Relaxed structures from a DFT study of an adlayer of atomic Si on Co/Si-terminated CoSi2(110)

They can include metastable forms and reference structures, such as a clean host or a free molecule. Learned potentials proposed many of the starting structures, and made any amorphous part.

A slab (Co30Si75), relaxed in rev-vdW-DF2 with the first 54 atoms held:
105
Lattice="11.3475 0 0 -3.7825 10.6985 0 0 0 25" pbc="T T F"
Co 0 0 6
Si 6.935 0.446 6
Si 9.456 1.337 6
Co 5.043 1.783 6
Si 0.63 2.229 6
Si 3.152 3.12 6
Co -1.261 3.566 6
Si 5.674 4.012 6
Si 8.195 4.904 6
Co 3.783 5.349 6
Si -0.63 5.795 6
Si 1.891 6.687 6
Co -2.522 7.132 6
Si 4.413 7.578 6
Si 6.935 8.47 6
Co 2.522 8.915 6
Si -1.891 9.361 6
Si 0.63 10.253 6
Si 1.261 0.446 7.891
Co 8.195 0.892 7.891
Si 3.783 1.337 7.891
Si 6.304 2.229 7.891
Co 1.891 2.675 7.891
Si 8.826 3.12 7.891
Si 0 4.012 7.891
Co 6.935 4.458 7.891
Si 2.522 4.904 7.891
Si 5.043 5.795 7.891
Co 0.63 6.241 7.891
Si 7.565 6.687 7.891
Si -1.261 7.578 7.891
Co 5.674 8.024 7.891
Si 1.261 8.47 7.891
Si 3.782 9.361 7.891
Co -0.63 9.807 7.891
Si 6.304 10.253 7.891
Co 0 0 9.783
Si 6.935 0.446 9.783
Si 9.456 1.337 9.783
Co 5.043 1.783 9.783
Si 0.63 2.229 9.783
Si 3.152 3.12 9.783
Co -1.261 3.566 9.783
Si 5.674 4.012 9.783
Si 8.195 4.904 9.783
Co 3.783 5.349 9.783
Si -0.63 5.795 9.783
Si 1.891 6.687 9.783
Co -2.522 7.132 9.783
Si 4.413 7.578 9.783
Si 6.935 8.47 9.783
Co 2.522 8.915 9.783
Si -1.891 9.361 9.783
Si 0.63 10.253 9.783
Si 2.516 4.889 11.637
Si 1.247 8.46 11.628
Si 3.775 9.378 11.647
Si 1.217 0.42 11.691
Co 8.197 0.912 11.705
Si 3.814 1.339 11.68
Si 6.288 2.234 11.673
Co 1.9 2.65 11.678
Si 8.878 3.144 11.7
Si 0.009 4 11.68
Co 6.965 4.456 11.735
Si 5.066 5.787 11.652
Co 0.618 6.231 11.658
Si 7.607 6.684 11.702
Si -1.29 7.598 11.687
Co 5.686 8.031 11.665
Co -0.649 9.817 11.684
Si 6.316 10.261 11.697
Si 6.91 0.427 13.538
Si 9.456 1.418 13.496
Si 0.684 2.163 13.509
Si 3.183 3.143 13.489
Co 3.767 5.372 13.501
Si -0.591 5.855 13.515
Si 1.901 6.676 13.469
Si 4.392 7.578 13.484
Si 6.919 8.407 13.501
Co 2.488 8.876 13.515
Si -1.897 9.4 13.548
Si 0.644 10.243 13.477
Co 5.049 1.772 13.638
Si 5.699 3.987 13.587
Si 8.273 4.903 13.551
Co -1.141 3.604 13.679
Co -2.483 7.159 13.673
Co 7.513 10.672 13.669
Si 5.193 5.538 15.459
Si 3.667 9.524 15.487
Si 3.989 1.268 15.552
Si 2.903 4.877 15.591
Si 1.522 8.48 15.573
Si 9.696 0.712 15.738
Si 2.103 2.649 15.727
Si 5.45 7.918 15.676
Si 7.238 9.487 15.691
Si -0.465 9.709 15.736
Si -0.263 2.645 15.765
Si -1.003 4.847 15.765
Si 8.192 5.89 15.817
Si 0.966 6.189 15.764
Si -2.228 8.102 15.819

A slab (Co30Si78), relaxed in rev-vdW-DF2 with the first 54 atoms held:
108
Lattice="11.3475 0 0 -3.7825 10.6985 0 0 0 25" pbc="T T F"
Co 0 0 6
Si 6.935 0.446 6
Si 9.456 1.337 6
Co 5.043 1.783 6
Si 0.63 2.229 6
Si 3.152 3.12 6
Co -1.261 3.566 6
Si 5.674 4.012 6
Si 8.195 4.904 6
Co 3.783 5.349 6
Si -0.63 5.795 6
Si 1.891 6.687 6
Co -2.522 7.132 6
Si 4.413 7.578 6
Si 6.935 8.47 6
Co 2.522 8.915 6
Si -1.891 9.361 6
Si 0.63 10.253 6
Si 1.261 0.446 7.891
Co 8.195 0.892 7.891
Si 3.783 1.337 7.891
Si 6.304 2.229 7.891
Co 1.891 2.675 7.891
Si 8.826 3.12 7.891
Si 0 4.012 7.891
Co 6.935 4.458 7.891
Si 2.522 4.904 7.891
Si 5.043 5.795 7.891
Co 0.63 6.241 7.891
Si 7.565 6.687 7.891
Si -1.261 7.578 7.891
Co 5.674 8.024 7.891
Si 1.261 8.47 7.891
Si 3.782 9.361 7.891
Co -0.63 9.807 7.891
Si 6.304 10.253 7.891
Co 0 0 9.783
Si 6.935 0.446 9.783
Si 9.456 1.337 9.783
Co 5.043 1.783 9.783
Si 0.63 2.229 9.783
Si 3.152 3.12 9.783
Co -1.261 3.566 9.783
Si 5.674 4.012 9.783
Si 8.195 4.904 9.783
Co 3.783 5.349 9.783
Si -0.63 5.795 9.783
Si 1.891 6.687 9.783
Co -2.522 7.132 9.783
Si 4.413 7.578 9.783
Si 6.935 8.47 9.783
Co 2.522 8.915 9.783
Si -1.891 9.361 9.783
Si 0.63 10.253 9.783
Si 3.769 1.336 11.647
Si 5.057 5.796 11.647
Si 1.242 8.467 11.632
Si 3.802 9.364 11.632
Si 1.199 0.445 11.705
Co 8.203 0.906 11.673
Si 6.296 2.232 11.653
Co 1.855 2.669 11.706
Si 8.864 3.15 11.716
Si -0.038 3.983 11.716
Co 6.971 4.464 11.706
Si 2.529 4.901 11.653
Co 0.622 6.226 11.673
Si 7.627 6.688 11.705
Si -1.278 7.573 11.696
Co 5.711 8.022 11.675
Co -0.668 9.809 11.675
Si 6.321 10.258 11.697
Si 6.914 0.44 13.467
Si 9.392 1.366 13.513
Si 3.17 3.154 13.467
Si 5.656 3.978 13.467
Si -0.567 5.768 13.512
Si 1.912 6.691 13.467
Si 4.418 7.594 13.463
Si 6.946 8.398 13.525
Co 2.522 8.915 13.524
Si -1.903 9.435 13.526
Si 0.625 10.235 13.464
Co 5.014 1.753 13.604
Si 0.646 2.185 13.591
Si 8.181 4.949 13.592
Co 3.812 5.379 13.603
Co -2.425 7.169 13.734
Co 7.468 10.665 13.734
Co -1.261 3.567 13.792
Si 1.474 8.438 15.538
Si 3.575 9.389 15.536
Si 3.929 1.348 15.62
Si 6.075 2.211 15.617
Si 2.753 4.92 15.616
Si 4.899 5.786 15.616
Si 8.021 0.931 15.729
Si 2.075 2.713 15.683
Si 6.751 4.419 15.683
Si 0.805 6.199 15.727
Si 5.419 8.024 15.732
Si -0.367 9.807 15.737
Si 10.382 0.932 15.764
Si -1.558 6.207 15.763
Si -2.159 8.372 15.834
Si 7.207 9.466 15.831
Si -0.208 3.099 15.962
Si 9.033 4.041 15.966

A slab (Co30Si78), relaxed in rev-vdW-DF2 with the first 54 atoms held:
108
Lattice="11.3475 0 0 -3.7825 10.6985 0 0 0 25" pbc="T T F"
Co 0 0 6
Si 6.935 0.446 6
Si 9.456 1.337 6
Co 5.043 1.783 6
Si 0.63 2.229 6
Si 3.152 3.12 6
Co -1.261 3.566 6
Si 5.674 4.012 6
Si 8.195 4.904 6
Co 3.783 5.349 6
Si -0.63 5.795 6
Si 1.891 6.687 6
Co -2.522 7.132 6
Si 4.413 7.578 6
Si 6.935 8.47 6
Co 2.522 8.915 6
Si -1.891 9.361 6
Si 0.63 10.253 6
Si 1.261 0.446 7.891
Co 8.195 0.892 7.891
Si 3.783 1.337 7.891
Si 6.304 2.229 7.891
Co 1.891 2.675 7.891
Si 8.826 3.12 7.891
Si 0 4.012 7.891
Co 6.935 4.458 7.891
Si 2.522 4.904 7.891
Si 5.043 5.795 7.891
Co 0.63 6.241 7.891
Si 7.565 6.687 7.891
Si -1.261 7.578 7.891
Co 5.674 8.024 7.891
Si 1.261 8.47 7.891
Si 3.782 9.361 7.891
Co -0.63 9.807 7.891
Si 6.304 10.253 7.891
Co 0 0 9.783
Si 6.935 0.446 9.783
Si 9.456 1.337 9.783
Co 5.043 1.783 9.783
Si 0.63 2.229 9.783
Si 3.152 3.12 9.783
Co -1.261 3.566 9.783
Si 5.674 4.012 9.783
Si 8.195 4.904 9.783
Co 3.783 5.349 9.783
Si -0.63 5.795 9.783
Si 1.891 6.687 9.783
Co -2.522 7.132 9.783
Si 4.413 7.578 9.783
Si 6.935 8.47 9.783
Co 2.522 8.915 9.783
Si -1.891 9.361 9.783
Si 0.63 10.253 9.783
Si 1.264 0.454 11.649
Si 8.825 3.112 11.65
Si 0.003 4.021 11.649
Si -1.258 7.587 11.649
Co 8.181 0.879 11.684
Si 3.819 1.346 11.706
Si 6.268 2.22 11.705
Co 1.906 2.687 11.683
Co 6.921 4.445 11.684
Si 2.558 4.912 11.705
Si 5.008 5.787 11.705
Co 0.645 6.253 11.684
Si 7.563 6.678 11.651
Co 5.659 8.011 11.684
Si 1.298 8.478 11.705
Si 3.746 9.352 11.704
Co -0.615 9.819 11.684
Si 6.302 10.244 11.65
Si 6.946 0.457 13.547
Si 9.466 1.336 13.477
Si 0.622 2.23 13.477
Si 3.142 3.104 13.549
Si 5.685 4.024 13.547
Si 8.205 4.902 13.479
Si -0.638 5.797 13.479
Si 1.882 6.67 13.548
Si 4.423 7.589 13.545
Si 6.943 8.469 13.479
Si -1.899 9.363 13.478
Si 0.621 10.237 13.547
Co 0.002 0.002 13.582
Co -1.26 3.567 13.583
Co -2.521 7.134 13.584
Co 5.045 1.781 13.714
Co 3.784 5.347 13.713
Co 2.523 8.913 13.713
Si 1.105 0.385 15.597
Si 8.995 3.161 15.6
Si -0.156 3.95 15.597
Si 7.735 6.727 15.602
Si -1.417 7.517 15.597
Si 6.474 10.294 15.6
Si 8.35 0.907 15.725
Si 1.754 2.639 15.722
Si 7.088 4.473 15.727
Si 0.492 6.204 15.726
Si 5.83 8.04 15.728
Si -0.768 9.77 15.724
Si 4.745 0.675 15.84
Si 5.341 2.891 15.838
Si 3.484 4.244 15.84
Si 4.082 6.459 15.838
Si 2.223 7.807 15.839
Si 2.822 10.023 15.839

A slab (Co30Si78), relaxed in rev-vdW-DF2 with the first 54 atoms held:
108
Lattice="11.3475 0 0 -3.7825 10.6985 0 0 0 25" pbc="T T F"
Co 0 0 6
Si 6.935 0.446 6
Si 9.456 1.337 6
Co 5.043 1.783 6
Si 0.63 2.229 6
Si 3.152 3.12 6
Co -1.261 3.566 6
Si 5.674 4.012 6
Si 8.195 4.904 6
Co 3.783 5.349 6
Si -0.63 5.795 6
Si 1.891 6.687 6
Co -2.522 7.132 6
Si 4.413 7.578 6
Si 6.935 8.47 6
Co 2.522 8.915 6
Si -1.891 9.361 6
Si 0.63 10.253 6
Si 1.261 0.446 7.891
Co 8.195 0.892 7.891
Si 3.783 1.337 7.891
Si 6.304 2.229 7.891
Co 1.891 2.675 7.891
Si 8.826 3.12 7.891
Si 0 4.012 7.891
Co 6.935 4.458 7.891
Si 2.522 4.904 7.891
Si 5.043 5.795 7.891
Co 0.63 6.241 7.891
Si 7.565 6.687 7.891
Si -1.261 7.578 7.891
Co 5.674 8.024 7.891
Si 1.261 8.47 7.891
Si 3.782 9.361 7.891
Co -0.63 9.807 7.891
Si 6.304 10.253 7.891
Co 0 0 9.783
Si 6.935 0.446 9.783
Si 9.456 1.337 9.783
Co 5.043 1.783 9.783
Si 0.63 2.229 9.783
Si 3.152 3.12 9.783
Co -1.261 3.566 9.783
Si 5.674 4.012 9.783
Si 8.195 4.904 9.783
Co 3.783 5.349 9.783
Si -0.63 5.795 9.783
Si 1.891 6.687 9.783
Co -2.522 7.132 9.783
Si 4.413 7.578 9.783
Si 6.935 8.47 9.783
Co 2.522 8.915 9.783
Si -1.891 9.361 9.783
Si 0.63 10.253 9.783
Si 3.78 1.329 11.649
Si 2.519 4.895 11.649
Si 1.259 8.461 11.65
Si 1.225 0.438 11.705
Co 8.21 0.904 11.684
Si 6.306 2.238 11.65
Co 1.876 2.662 11.683
Si 8.862 3.129 11.704
Si -0.036 4.004 11.705
Co 6.948 4.471 11.685
Si 5.045 5.804 11.651
Co 0.616 6.229 11.683
Si 7.601 6.695 11.705
Si -1.297 7.57 11.705
Co 5.688 8.036 11.684
Si 3.785 9.37 11.65
Co -0.645 9.794 11.684
Si 6.34 10.261 11.705
Si 6.926 0.447 13.479
Si 9.445 1.323 13.547
Si 0.64 2.242 13.546
Si 3.16 3.119 13.477
Si 5.664 4.013 13.479
Si 8.184 4.89 13.549
Si -0.621 5.808 13.545
Si 1.898 6.685 13.478
Si 4.405 7.578 13.48
Si 6.924 8.456 13.548
Si -1.882 9.375 13.546
Si 0.639 10.251 13.478
Co 5.043 1.783 13.582
Co 3.781 5.35 13.583
Co 2.523 8.915 13.583
Co -0.001 0 13.712
Co -1.262 3.567 13.712
Co -2.522 7.133 13.712
Si 3.948 1.38 15.598
Si 6.142 2.173 15.598
Si 2.683 4.946 15.598
Si 4.878 5.74 15.6
Si 1.43 8.512 15.601
Si 3.624 9.305 15.598
Si 8.05 0.861 15.725
Si 2.041 2.692 15.725
Si 6.785 4.427 15.725
Si 0.777 6.26 15.727
Si 5.533 7.992 15.726
Si -0.476 9.825 15.726
Si 0.295 1.11 15.837
Si 9.784 2.46 15.839
Si -0.971 4.677 15.836
Si 8.518 6.027 15.84
Si -2.219 8.241 15.837
Si 7.269 9.591 15.839

A slab (Co30Si80), relaxed in rev-vdW-DF2 with the first 54 atoms held:
110
Lattice="11.3475 0 0 -3.7825 10.6985 0 0 0 25" pbc="T T F"
Co 0 0 6
Si 6.935 0.446 6
Si 9.456 1.337 6
Co 5.043 1.783 6
Si 0.63 2.229 6
Si 3.152 3.12 6
Co -1.261 3.566 6
Si 5.674 4.012 6
Si 8.195 4.904 6
Co 3.783 5.349 6
Si -0.63 5.795 6
Si 1.891 6.687 6
Co -2.522 7.132 6
Si 4.413 7.578 6
Si 6.935 8.47 6
Co 2.522 8.915 6
Si -1.891 9.361 6
Si 0.63 10.253 6
Si 1.261 0.446 7.891
Co 8.195 0.892 7.891
Si 3.783 1.337 7.891
Si 6.304 2.229 7.891
Co 1.891 2.675 7.891
Si 8.826 3.12 7.891
Si 0 4.012 7.891
Co 6.935 4.458 7.891
Si 2.522 4.904 7.891
Si 5.043 5.795 7.891
Co 0.63 6.241 7.891
Si 7.565 6.687 7.891
Si -1.261 7.578 7.891
Co 5.674 8.024 7.891
Si 1.261 8.47 7.891
Si 3.782 9.361 7.891
Co -0.63 9.807 7.891
Si 6.304 10.253 7.891
Co 0 0 9.783
Si 6.935 0.446 9.783
Si 9.456 1.337 9.783
Co 5.043 1.783 9.783
Si 0.63 2.229 9.783
Si 3.152 3.12 9.783
Co -1.261 3.566 9.783
Si 5.674 4.012 9.783
Si 8.195 4.904 9.783
Co 3.783 5.349 9.783
Si -0.63 5.795 9.783
Si 1.891 6.687 9.783
Co -2.522 7.132 9.783
Si 4.413 7.578 9.783
Si 6.935 8.47 9.783
Co 2.522 8.915 9.783
Si -1.891 9.361 9.783
Si 0.63 10.253 9.783
Si 2.524 4.872 11.61
Si 5.041 5.826 11.61
Si 1.242 0.428 11.67
Co 8.167 0.878 11.684
Si 3.815 1.371 11.693
Si 6.299 2.25 11.676
Co 1.877 2.643 11.724
Si 8.817 3.111 11.672
Si -0.043 3.953 11.672
Co 6.954 4.508 11.683
Co 0.611 6.191 11.683
Si 7.608 6.745 11.672
Si -1.252 7.588 11.672
Co 5.688 8.056 11.724
Si 1.266 8.448 11.676
Si 3.75 9.328 11.693
Co -0.602 9.82 11.684
Si 6.324 10.271 11.67
Si 5.648 4.062 13.43
Si 1.917 6.636 13.43
Si 6.943 0.366 13.492
Si 9.44 1.266 13.517
Si 0.563 2.255 13.535
Si 3.166 3.135 13.511
Si 8.2 5.014 13.451
Co 3.783 5.349 13.503
Si -0.635 5.684 13.45
Si 4.399 7.563 13.511
Si 7.002 8.444 13.535
Si -1.875 9.432 13.517
Si 0.622 10.332 13.492
Co 0 0 13.629
Co 5.155 1.829 13.772
Co 9.928 3.515 13.764
Co -2.363 7.184 13.764
Co 2.41 8.869 13.772
Si 4.929 5.337 15.539
Si 2.636 5.361 15.538
Si 8.581 0.195 15.599
Si 8.221 3.935 15.625
Si -0.652 6.765 15.623
Si -1.019 10.504 15.599
Si 0.595 1.03 15.746
Si 3.736 2.009 15.691
Si 1.667 3.234 15.688
Si 5.912 3.197 15.743
Si -0.457 4.406 15.711
Si 8.017 6.294 15.708
Si 1.656 7.502 15.745
Si 5.894 7.465 15.688
Si 3.828 8.691 15.691
Si 6.969 9.668 15.745
Si 6.345 0.952 15.825
Si 1.216 9.746 15.824
Si 9.804 2.259 15.915
Si -2.239 8.437 15.915

A slab (Co30Si80), relaxed in rev-vdW-DF2 with the first 54 atoms held:
110
Lattice="11.3475 0 0 -3.7825 10.6985 0 0 0 25" pbc="T T F"
Co 0 0 6
Si 6.935 0.446 6
Si 9.456 1.337 6
Co 5.043 1.783 6
Si 0.63 2.229 6
Si 3.152 3.12 6
Co -1.261 3.566 6
Si 5.674 4.012 6
Si 8.195 4.904 6
Co 3.783 5.349 6
Si -0.63 5.795 6
Si 1.891 6.687 6
Co -2.522 7.132 6
Si 4.413 7.578 6
Si 6.935 8.47 6
Co 2.522 8.915 6
Si -1.891 9.361 6
Si 0.63 10.253 6
Si 1.261 0.446 7.891
Co 8.195 0.892 7.891
Si 3.783 1.337 7.891
Si 6.304 2.229 7.891
Co 1.891 2.675 7.891
Si 8.826 3.12 7.891
Si 0 4.012 7.891
Co 6.935 4.458 7.891
Si 2.522 4.904 7.891
Si 5.043 5.795 7.891
Co 0.63 6.241 7.891
Si 7.565 6.687 7.891
Si -1.261 7.578 7.891
Co 5.674 8.024 7.891
Si 1.261 8.47 7.891
Si 3.782 9.361 7.891
Co -0.63 9.807 7.891
Si 6.304 10.253 7.891
Co 0 0 9.783
Si 6.935 0.446 9.783
Si 9.456 1.337 9.783
Co 5.043 1.783 9.783
Si 0.63 2.229 9.783
Si 3.152 3.12 9.783
Co -1.261 3.566 9.783
Si 5.674 4.012 9.783
Si 8.195 4.904 9.783
Co 3.783 5.349 9.783
Si -0.63 5.795 9.783
Si 1.891 6.687 9.783
Co -2.522 7.132 9.783
Si 4.413 7.578 9.783
Si 6.935 8.47 9.783
Co 2.522 8.915 9.783
Si -1.891 9.361 9.783
Si 0.63 10.253 9.783
Si 6.317 2.218 11.616
Si -1.322 7.582 11.649
Si 1.238 8.499 11.633
Si 1.242 0.473 11.672
Si 3.794 1.335 11.674
Co 1.924 2.701 11.68
Si 8.883 3.107 11.66
Si 0.014 3.992 11.677
Co 6.954 4.441 11.669
Si 2.549 4.932 11.678
Si 5.032 5.787 11.695
Co 0.606 6.26 11.696
Si 7.539 6.708 11.657
Co 5.651 8.019 11.701
Si 3.76 9.35 11.665
Co -0.673 9.799 11.717
Si 6.347 10.248 11.7
Co 8.233 0.888 11.753
Si 6.848 0.398 13.424
Si 8.266 4.868 13.391
Si -0.745 5.825 13.396
Si 9.546 1.366 13.547
Si 3.205 3.156 13.508
Si 5.679 4.003 13.464
Si 1.911 6.692 13.467
Si 4.348 7.644 13.544
Si -1.989 9.29 13.459
Co 0.043 0.013 13.642
Co 5.099 1.81 13.581
Si 0.71 2.234 13.571
Si 6.809 8.522 13.631
Co 2.427 8.921 13.604
Si 0.553 10.296 13.554
Co -1.168 3.588 13.718
Co 3.829 5.378 13.75
Co 8.647 7.103 13.731
Si 1.049 8.43 15.329
Si 6.642 1.951 15.396
Si 8.493 3.459 15.399
Si -1.01 7.249 15.426
Si 2.205 5.283 15.475
Si -0.146 5.055 15.625
Si 7.605 5.711 15.566
Si 3.193 10.041 15.648
Si 4.042 2.057 15.677
Si 1.838 2.866 15.662
Si 5.447 4.853 15.737
Si 5.285 8.894 15.735
Si -2.62 10.231 15.697
Si 10.328 0.38 15.766
Si 4.084 6.683 15.923
Si -0.286 10.519 15.944
Si -0.714 2.808 16.017
Si 8.197 7.909 16.045
Si 5.46 3.006 17.283
Si 1.473 9.593 17.349

A slab (Co30Si80), relaxed in rev-vdW-DF2 with the first 54 atoms held:
110
Lattice="11.3475 0 0 -3.7825 10.6985 0 0 0 25" pbc="T T F"
Co 0 0 6
Si 6.935 0.446 6
Si 9.456 1.337 6
Co 5.043 1.783 6
Si 0.63 2.229 6
Si 3.152 3.12 6
Co -1.261 3.566 6
Si 5.674 4.012 6
Si 8.195 4.904 6
Co 3.783 5.349 6
Si -0.63 5.795 6
Si 1.891 6.687 6
Co -2.522 7.132 6
Si 4.413 7.578 6
Si 6.935 8.47 6
Co 2.522 8.915 6
Si -1.891 9.361 6
Si 0.63 10.253 6
Si 1.261 0.446 7.891
Co 8.195 0.892 7.891
Si 3.783 1.337 7.891
Si 6.304 2.229 7.891
Co 1.891 2.675 7.891
Si 8.826 3.12 7.891
Si 0 4.012 7.891
Co 6.935 4.458 7.891
Si 2.522 4.904 7.891
Si 5.043 5.795 7.891
Co 0.63 6.241 7.891
Si 7.565 6.687 7.891
Si -1.261 7.578 7.891
Co 5.674 8.024 7.891
Si 1.261 8.47 7.891
Si 3.782 9.361 7.891
Co -0.63 9.807 7.891
Si 6.304 10.253 7.891
Co 0 0 9.783
Si 6.935 0.446 9.783
Si 9.456 1.337 9.783
Co 5.043 1.783 9.783
Si 0.63 2.229 9.783
Si 3.152 3.12 9.783
Co -1.261 3.566 9.783
Si 5.674 4.012 9.783
Si 8.195 4.904 9.783
Co 3.783 5.349 9.783
Si -0.63 5.795 9.783
Si 1.891 6.687 9.783
Co -2.522 7.132 9.783
Si 4.413 7.578 9.783
Si 6.935 8.47 9.783
Co 2.522 8.915 9.783
Si -1.891 9.361 9.783
Si 0.63 10.253 9.783
Si 3.774 1.336 11.641
Si 6.302 2.232 11.648
Si -0.022 4.03 11.641
Si 5.051 5.805 11.641
Si 1.251 0.453 11.671
Co 8.203 0.875 11.708
Co 1.885 2.679 11.739
Si 8.827 3.118 11.664
Co 6.935 4.463 11.707
Si 2.549 4.901 11.67
Co 0.638 6.237 11.705
Si 7.593 6.695 11.687
Si -1.27 7.537 11.669
Co 5.701 8.071 11.719
Si 1.299 8.439 11.667
Si 3.759 9.348 11.653
Co -0.632 9.769 11.661
Si 6.343 10.311 11.698
Si 7.023 8.544 13.436
Si -1.901 9.361 13.426
Si 0.673 10.217 13.399
Si 6.917 0.401 13.461
Si 0.558 2.298 13.5
Si 5.661 3.928 13.523
Si 8.17 4.955 13.533
Si 4.4 7.542 13.473
Si 9.454 1.388 13.555
Co 5.053 1.683 13.586
Si 3.18 3.088 13.585
Co -1.292 3.655 13.575
Co 3.829 5.332 13.58
Si -0.582 5.83 13.572
Si 1.896 6.617 13.557
Co 0.083 0.088 13.821
Co -2.49 7.149 13.778
Co 2.517 8.824 13.764
Si 4.111 9.766 15.261
Si -0.095 3.878 15.502
Si 2.785 4.819 15.528
Si -1.143 8.072 15.498
Si 4.07 0.744 15.586
Si 6.079 2.089 15.592
Si 4.778 6.239 15.61
Si 6.833 7.504 15.63
Si 0.988 9.086 15.594
Si 6.425 9.86 15.577
Si -1.965 10.348 15.6
Si 8.858 4.017 15.729
Si 8.379 1.56 15.758
Si 6.436 4.421 15.798
Si 0.785 6.059 15.817
Si 0.34 1.458 15.951
Si 2.512 2.515 16.008
Si 8.793 6.385 16.177
Si 2.968 8.064 16.274
Si 9.937 0.758 17.42

A slab (Co30Si80), relaxed in rev-vdW-DF2 with the first 54 atoms held:
110
Lattice="11.3475 0 0 -3.7825 10.6985 0 0 0 25" pbc="T T F"
Co 0 0 6
Si 6.935 0.446 6
Si 9.456 1.337 6
Co 5.043 1.783 6
Si 0.63 2.229 6
Si 3.152 3.12 6
Co -1.261 3.566 6
Si 5.674 4.012 6
Si 8.195 4.904 6
Co 3.783 5.349 6
Si -0.63 5.795 6
Si 1.891 6.687 6
Co -2.522 7.132 6
Si 4.413 7.578 6
Si 6.935 8.47 6
Co 2.522 8.915 6
Si -1.891 9.361 6
Si 0.63 10.253 6
Si 1.261 0.446 7.891
Co 8.195 0.892 7.891
Si 3.783 1.337 7.891
Si 6.304 2.229 7.891
Co 1.891 2.675 7.891
Si 8.826 3.12 7.891
Si 0 4.012 7.891
Co 6.935 4.458 7.891
Si 2.522 4.904 7.891
Si 5.043 5.795 7.891
Co 0.63 6.241 7.891
Si 7.565 6.687 7.891
Si -1.261 7.578 7.891
Co 5.674 8.024 7.891
Si 1.261 8.47 7.891
Si 3.782 9.361 7.891
Co -0.63 9.807 7.891
Si 6.304 10.253 7.891
Co 0 0 9.783
Si 6.935 0.446 9.783
Si 9.456 1.337 9.783
Co 5.043 1.783 9.783
Si 0.63 2.229 9.783
Si 3.152 3.12 9.783
Co -1.261 3.566 9.783
Si 5.674 4.012 9.783
Si 8.195 4.904 9.783
Co 3.783 5.349 9.783
Si -0.63 5.795 9.783
Si 1.891 6.687 9.783
Co -2.522 7.132 9.783
Si 4.413 7.578 9.783
Si 6.935 8.47 9.783
Co 2.522 8.915 9.783
Si -1.891 9.361 9.783
Si 0.63 10.253 9.783
Si 1.252 0.434 11.648
Si 3.776 1.323 11.663
Si 6.258 2.237 11.656
Co 1.88 2.676 11.69
Si 8.858 3.108 11.673
Si -0.007 3.993 11.659
Co 6.932 4.462 11.708
Si 2.533 4.921 11.65
Si 5.019 5.79 11.675
Co 0.643 6.262 11.701
Si 7.589 6.694 11.651
Si -1.284 7.582 11.659
Co 5.691 8.005 11.689
Si 1.292 8.498 11.655
Si 3.78 9.37 11.672
Co -0.622 9.787 11.68
Si 6.304 10.264 11.672
Co 8.165 0.917 11.76
Si 3.127 3.192 13.45
Si 8.287 4.915 13.398
Si -0.666 5.759 13.401
Si 6.817 0.512 13.508
Si 5.614 4.018 13.475
Si 1.937 6.77 13.474
Si 4.388 7.617 13.48
Si 6.994 8.436 13.479
Si -1.871 9.332 13.505
Si 0.61 10.27 13.493
Si 9.508 1.3 13.571
Si 0.641 2.173 13.556
Co -3.734 10.608 13.561
Co 4.909 1.841 13.713
Co -1.205 3.543 13.742
Co 3.738 5.416 13.749
Co 2.502 9.015 13.663
Co -2.486 7.128 13.817
Si 6.445 2.344 15.357
Si 2.346 4.346 15.446
Si 1.113 0.745 15.499
Si 8.415 3.641 15.467
Si 0.03 4.718 15.488
Si 7.558 5.891 15.542
Si -0.707 7.041 15.502
Si 1.39 8.143 15.532
Si 3.514 0.209 15.65
Si 4.718 8.499 15.65
Si 5.344 5.14 15.652
Si 7.039 9.643 15.678
Si 3.145 10.361 15.826
Si 9.124 0.614 15.883
Si 3.888 2.497 15.851
Si 3.324 6.435 15.902
Si -0.88 2.656 16.03
Si 8.556 7.819 16.238
Si 1.26 9.852 17.25
Si 5.478 3.379 17.328
